Relaxed structures from a DFT study of C on Sn's site in free-standing monolayer 1T-SnS2

They can include metastable forms and reference structures, such as a clean host or a free molecule. Learned potentials proposed many of the starting structures, and made any amorphous part.

A slab (CS72Sn35, charge -1, net moment 1 μB), relaxed in rev-vdW-DF2:
108
Lattice="22.0974 0 0 -11.0487 19.1369 0 0 0 19" pbc="T T F"
S 1.623 0.807 7.934
S 5.601 1.107 7.888
S 9.227 1.062 7.945
S 7.364 4.26 7.936
S 5.505 7.423 7.931
S 9.208 7.442 7.936
S -0.006 10.632 7.95
S 3.671 10.638 7.931
S 11.041 10.629 7.936
S 14.743 10.616 7.946
S 7.372 10.657 7.931
S 12.89 13.732 7.888
S -5.521 13.807 7.944
S -1.843 13.822 7.948
S 1.838 13.826 7.95
S -7.331 16.991 7.908
S -3.669 17.014 7.944
S 11.162 17.327 7.933
S 16.582 1.044 8.037
S 12.898 1.063 7.979
S 20.123 1.141 7.969
S 0.026 4.233 8.025
S 3.598 4.163 8.017
S 14.748 4.243 7.992
S 11.06 4.25 7.956
S 18.436 4.254 8.037
S -1.837 7.437 7.973
S 1.817 7.43 7.962
S 12.898 7.434 7.956
S 16.577 7.436 7.979
S -3.684 10.627 7.956
S 5.523 13.849 7.961
S 9.242 13.938 8.017
S 0.004 17.014 7.955
S 3.69 17.01 7.973
S 7.396 16.998 8.024
C -10.089 18.583 8.762
Sn 3.8 0.047 9.34
Sn 12.908 15.822 9.34
Sn 7.402 0.007 9.422
Sn 11.074 0.007 9.446
Sn 5.518 3.219 9.424
Sn 9.217 3.196 9.427
Sn 3.657 6.37 9.429
Sn 7.363 6.384 9.416
Sn 11.054 6.376 9.432
Sn -1.841 9.55 9.442
Sn 16.579 9.543 9.447
Sn 1.837 9.559 9.429
Sn 5.513 9.575 9.403
Sn 9.201 9.568 9.416
Sn 12.889 9.557 9.428
Sn -3.675 12.746 9.432
Sn 11.02 12.748 9.424
Sn 14.744 12.723 9.423
Sn 0.007 12.754 9.43
Sn 3.689 12.766 9.428
Sn 7.361 12.786 9.428
Sn -5.515 15.942 9.415
Sn -1.827 15.946 9.432
Sn 1.858 15.957 9.441
Sn 14.771 0.011 9.482
Sn 18.559 0.018 9.535
Sn 20.312 3.056 9.535
Sn 12.914 3.186 9.461
Sn 16.62 3.162 9.498
Sn -0.027 6.349 9.48
Sn 18.425 6.339 9.482
Sn 14.747 6.36 9.462
Sn 5.537 15.986 9.48
Sn 1.726 3.192 9.679
Sn 9.148 16.047 9.678
S -9.559 18.276 10.39
S 3.729 2.08 10.919
S 7.362 2.129 10.9
S 11.037 2.135 10.928
S 5.529 5.327 10.909
S 9.199 5.323 10.909
S 12.871 5.327 10.934
S -3.687 8.518 10.938
S 0.006 8.518 10.93
S 3.697 8.516 10.9
S 7.359 8.509 10.892
S 11.038 8.508 10.909
S 14.718 8.511 10.929
S -5.528 11.698 10.92
S -1.839 11.697 10.917
S 1.845 11.693 10.91
S 5.522 11.677 10.899
S 9.2 11.685 10.909
S 12.886 11.697 10.901
S -7.376 14.887 10.899
S -3.686 14.886 10.909
S -0.001 14.882 10.916
S 3.675 14.873 10.929
S 11.112 14.867 10.919
S -5.532 18.081 10.899
S -1.846 18.075 10.919
S 1.828 18.071 10.937
S 14.711 2.142 10.972
S 18.393 2.139 11.046
S -1.85 5.329 10.964
S 16.549 5.325 10.973
S 1.882 5.391 10.993
S 7.322 14.812 10.993
S 5.509 18.074 10.964
S -0.005 2.243 11.112
S 9.104 18.019 11.112

A slab (CS72Sn35, charge -2), relaxed in rev-vdW-DF2:
108
Lattice="22.0974 0 0 -11.0487 19.1369 0 0 0 19" pbc="T T F"
S 5.621 1.12 7.889
S 9.228 1.062 7.938
S 20.086 1.161 7.935
S 7.367 4.263 7.932
S -1.838 7.436 7.946
S 1.815 7.427 7.928
S 5.507 7.424 7.912
S 9.21 7.44 7.932
S -3.69 10.629 7.928
S -0.005 10.631 7.914
S 3.672 10.639 7.901
S 11.04 10.625 7.93
S 14.743 10.614 7.934
S 7.373 10.657 7.911
S 12.889 13.709 7.886
S -5.527 13.803 7.922
S -1.843 13.823 7.915
S 1.84 13.827 7.916
S 5.525 13.852 7.929
S -7.35 17.002 7.887
S -3.668 17.023 7.924
S -0.001 17.019 7.931
S 3.69 17.011 7.949
S 1.621 0.811 7.965
S 16.576 1.042 8.017
S 12.895 1.068 7.965
S -0.003 4.236 7.99
S 3.629 4.179 7.977
S 14.74 4.247 7.978
S 11.06 4.254 7.954
S 18.434 4.26 8.015
S 12.894 7.43 7.952
S 16.571 7.435 7.961
S 9.244 13.906 7.977
S 7.379 17.022 7.991
S 11.158 17.325 7.963
C -10.079 18.575 8.787
Sn 3.805 0.05 9.354
Sn 7.398 0.012 9.416
Sn 11.073 0.009 9.43
Sn 5.513 3.224 9.415
Sn 9.212 3.197 9.429
Sn -0.025 6.332 9.449
Sn 3.652 6.352 9.395
Sn 7.36 6.385 9.408
Sn 11.051 6.378 9.432
Sn -1.841 9.547 9.407
Sn 16.577 9.543 9.426
Sn 1.839 9.553 9.393
Sn 5.516 9.574 9.379
Sn 9.199 9.571 9.407
Sn 12.886 9.56 9.426
Sn 14.738 12.723 9.413
Sn -3.681 12.752 9.402
Sn 0.008 12.754 9.392
Sn 3.695 12.768 9.394
Sn 7.374 12.799 9.395
Sn 11.013 12.751 9.414
Sn 12.909 15.815 9.353
Sn -1.835 15.949 9.404
Sn -5.537 15.955 9.382
Sn 1.86 15.958 9.411
Sn 14.774 0.012 9.462
Sn 18.564 0.021 9.523
Sn 20.313 3.049 9.522
Sn 12.913 3.186 9.453
Sn 16.62 3.162 9.475
Sn 18.426 6.337 9.459
Sn 14.746 6.361 9.451
Sn 5.553 15.993 9.451
Sn 1.712 3.13 9.627
Sn 9.195 16.09 9.627
S -9.541 18.265 10.409
S 3.749 2.111 10.924
S 7.362 2.131 10.899
S 11.044 2.134 10.922
S -1.853 5.335 10.942
S 5.528 5.336 10.897
S 9.202 5.33 10.909
S 12.874 5.326 10.928
S 1.876 5.363 10.944
S -3.686 8.518 10.911
S 0.008 8.515 10.894
S 3.69 8.511 10.867
S 7.359 8.509 10.881
S 11.034 8.504 10.907
S 14.723 8.506 10.919
S -5.522 11.692 10.898
S -1.837 11.697 10.88
S 1.845 11.693 10.871
S 5.524 11.686 10.868
S 9.192 11.681 10.896
S 12.885 11.695 10.896
S 7.343 14.831 10.945
S 11.096 14.834 10.922
S -7.359 14.863 10.899
S -3.685 14.885 10.876
S 0 14.879 10.882
S 3.679 14.872 10.896
S -5.504 18.077 10.9
S -1.839 18.072 10.901
S 1.83 18.07 10.915
S 5.502 18.075 10.944
S 14.708 2.142 10.958
S 18.383 2.145 11.029
S 16.548 5.33 10.956
S -0.031 2.244 11.113
S 9.09 18.042 11.114
